Relaxed surfaces of CoNiGa2 (Fm-3m)

Miller indices refer to the conventional cell with roughly a = 5.7 Å. A slab's termination, or an adsorbate's site, needn't be the most stable one. Unless it was free, the lattice is the bulk crystal's, which may come from another functional.

A (110) slab (6 Co, 12 Ga and 6 Ni atoms, net moment 8.2 μB), relaxed in r2SCAN:
24
Lattice="4.0721 0 0 0 5.7589 0 0 0 24.2003" pbc="T T F"
Ga 2.036 1.454 6.874
Ga 2.036 4.305 6.874
Co 0 0 7.044
Ni 0 2.879 7.1
Ga 0 1.427 9.031
Ga 0 4.332 9.031
Ni 2.036 0 9.088
Co 2.036 2.879 9.066
Co 0 0 11.103
Ga 2.036 1.438 11.078
Ni 0 2.879 11.083
Ga 2.036 4.321 11.078
Ni 2.036 0 13.118
Ga 0 1.442 13.122
Co 2.036 2.879 13.098
Ga 0 4.317 13.122
Co 0 0 15.134
Ni 0 2.879 15.113
Ga 2.036 1.452 15.169
Ga 2.036 4.307 15.169
Ni 2.036 0 17.1
Co 2.036 2.879 17.157
Ga 0 1.425 17.326
Ga 0 4.334 17.326

A (331) slab (16 Co, 32 Ga and 16 Ni atoms, net moment 19.8 μB), relaxed in r2SCAN:
64
Lattice="8.1443 0 0 2.0361 8.875 0 0 0 24.5894" pbc="T T F"
Ga 2.009 1.381 7.308
Ga 6.142 1.392 7.327
Ni 4.073 2.567 7.315
Co 2.038 8.83 7.78
Co 6.115 8.841 7.753
Ga 4.077 7.431 7.872
Ga 8.147 7.429 7.865
Ga 4.078 4.708 8.381
Ni 2.024 6.125 8.422
Ni 6.125 6.124 8.434
Ga 8.144 4.671 8.49
Co 2.073 3.342 8.957
Co 6.079 3.349 8.984
Ga 8.145 1.946 9.17
Ga 4.079 1.826 9.452
Ni 2.006 0.462 9.712
Ni 6.146 0.47 9.731
Ga 2.04 7.949 10.015
Ga 6.11 7.964 10.003
Co 4.076 6.515 10.302
Co 8.145 6.549 10.329
Ga 2.038 5.139 10.603
Ga 6.11 5.134 10.634
Ni 8.148 3.718 10.933
Ni 4.072 3.751 10.994
Ga 2.031 2.343 11.261
Ga 6.117 2.349 11.288
Co 8.151 0.947 11.646
Co 4.068 0.93 11.717
Ga 4.065 8.394 11.969
Ga 8.153 8.424 11.993
Ni 2.031 6.995 12.302
Ni 6.113 7.018 12.287
Ga 4.079 5.619 12.62
Ga 8.136 5.589 12.596
Co 2.04 4.208 12.872
Co 6.101 4.191 12.943
Ga 4.078 2.795 13.328
Ga 8.136 2.79 13.301
Ni 2.036 1.388 13.595
Ni 6.105 1.42 13.656
Ga 4.07 -0.001 13.987
Ga 8.142 0.004 13.955
Co 4.068 7.498 14.287
Co 8.144 7.464 14.261
Ga 2.034 6.049 14.587
Ga 6.104 6.064 14.574
Ni 4.102 4.676 14.878
Ni 8.106 4.668 14.858
Ga 2.03 3.312 15.138
Ga 6.107 3.193 15.419
Co 4.035 1.796 15.632
Co 8.173 1.789 15.605
Ga 6.109 0.467 16.099
Ga 2.03 0.431 16.208
Ni 2.019 7.889 16.156
Ni 6.12 7.888 16.167
Ga 4.068 6.582 16.717
Ga 8.142 6.584 16.724
Co 2.029 5.172 16.837
Co 6.106 5.183 16.81
Ni 2.035 2.571 17.274
Ga 8.11 3.747 17.263
Ga 4.099 3.757 17.281

A (111) slab (8 Co, 16 Ga and 8 Ni atoms, net moment 9.9 μB), relaxed in r2SCAN:
32
Lattice="4.0721 0 0 0 7.0531 0 0 0 27.3195" pbc="T T F"
Ni 0 2.354 7.353
Ga 2.036 1.09 7.688
Ga 0 4.728 7.76
Co 0 0.013 8.67
Co 2.036 3.456 8.656
Ga 2.036 5.869 9.358
Ga 0 2.34 9.629
Ni 0 4.736 10.323
Ni 2.036 1.142 10.355
Ga 2.036 3.541 11.137
Ga 0 7.04 11.145
Co 2.036 5.881 12.007
Co 0 2.351 12.057
Ga 2.036 1.167 12.807
Ga 0 4.711 12.815
Ni 0 0.003 13.669
Ni 2.036 3.524 13.65
Ga 0 2.36 14.512
Ga 2.036 5.869 14.505
Co 2.036 1.176 15.262
Co 0 4.699 15.312
Ga 2.036 3.54 16.174
Ga 0 7.038 16.182
Ni 0 2.385 16.965
Ni 2.036 5.844 16.997
Ga 2.036 1.186 17.69
Ga 0 4.711 17.961
Co 2.036 3.514 18.65
Co 0 0.07 18.664
Ga 0 2.437 19.632
Ga 2.036 5.851 19.56
Ni 2.036 1.172 19.966
